Relaxed structures: Bi8Se3

In Bi8Se3, every Bi atom was replaced by Sc, Y or In. Each began in the structure of Bi8Se3, and the atoms and the lattice relaxed within its symmetry.

Bi8Se3 (R-3m), relaxed in rev-vdW-DF2 (VASP):
{"group": "R-3m", "cell": {"a": 4.405, "c": 63.729}, "sites": [["Bi", "6c", 0, 0, 0.0869], ["Bi", "6c", 0, 0, 0.18], ["Bi", "6c", 0, 0, 0.3613], ["Bi", "6c", 0, 0, 0.447], ["Se", "3a", 0, 0, 0], ["Se", "6c", 0, 0, 0.2822]]}

Sc8Se3 (R-3m), relaxed in rev-vdW-DF2 (VASP):
{"group": "R-3m", "cell": {"a": 3.553, "c": 68.598}, "sites": [["Sc", "6c", 0, 0, 0.0756], ["Sc", "6c", 0, 0, 0.1847], ["Sc", "6c", 0, 0, 0.3587], ["Sc", "6c", 0, 0, 0.4452], ["Se", "3a", 0, 0, 0], ["Se", "6c", 0, 0, 0.2833]]}

Y8Se3 (R-3m), relaxed in rev-vdW-DF2 (VASP):
{"group": "R-3m", "cell": {"a": 3.781, "c": 75.053}, "sites": [["Se", "3a", 0, 0, 0], ["Se", "6c", 0, 0, 0.2851], ["Y", "6c", 0, 0, 0.0731], ["Y", "6c", 0, 0, 0.1852], ["Y", "6c", 0, 0, 0.3577], ["Y", "6c", 0, 0, 0.4438]]}

In8Se3 (R-3m), relaxed in rev-vdW-DF2 (VASP):
{"group": "R-3m", "cell": {"a": 4.028, "c": 63.623}, "sites": [["In", "6c", 0, 0, 0.0837], ["In", "6c", 0, 0, 0.1833], ["In", "6c", 0, 0, 0.3609], ["In", "6c", 0, 0, 0.4506], ["Se", "3a", 0, 0, 0], ["Se", "6c", 0, 0, 0.2778]]}

In8Se3 (R-3m), held on the lattice of Bi8Se3, relaxed in r2SCAN+rVV10 (VASP):
{"group": "R-3m", "cell": {"a": 4.377, "c": 64.524}, "sites": [["In", "6c", 0, 0, 0.0871], ["In", "6c", 0, 0, 0.1803], ["In", "6c", 0, 0, 0.3598], ["In", "6c", 0, 0, 0.455], ["Se", "3a", 0, 0, 0], ["Se", "6c", 0, 0, 0.2662]]}

In8Se3 (R-3m), held on the lattice of Bi8Se3, relaxed in rev-vdW-DF2 (VASP):
{"group": "R-3m", "cell": {"a": 4.408, "c": 63.625}, "sites": [["In", "6c", 0, 0, 0.0836], ["In", "6c", 0, 0, 0.1813], ["In", "6c", 0, 0, 0.3601], ["In", "6c", 0, 0, 0.4524], ["Se", "3a", 0, 0, 0], ["Se", "6c", 0, 0, 0.2712]]}
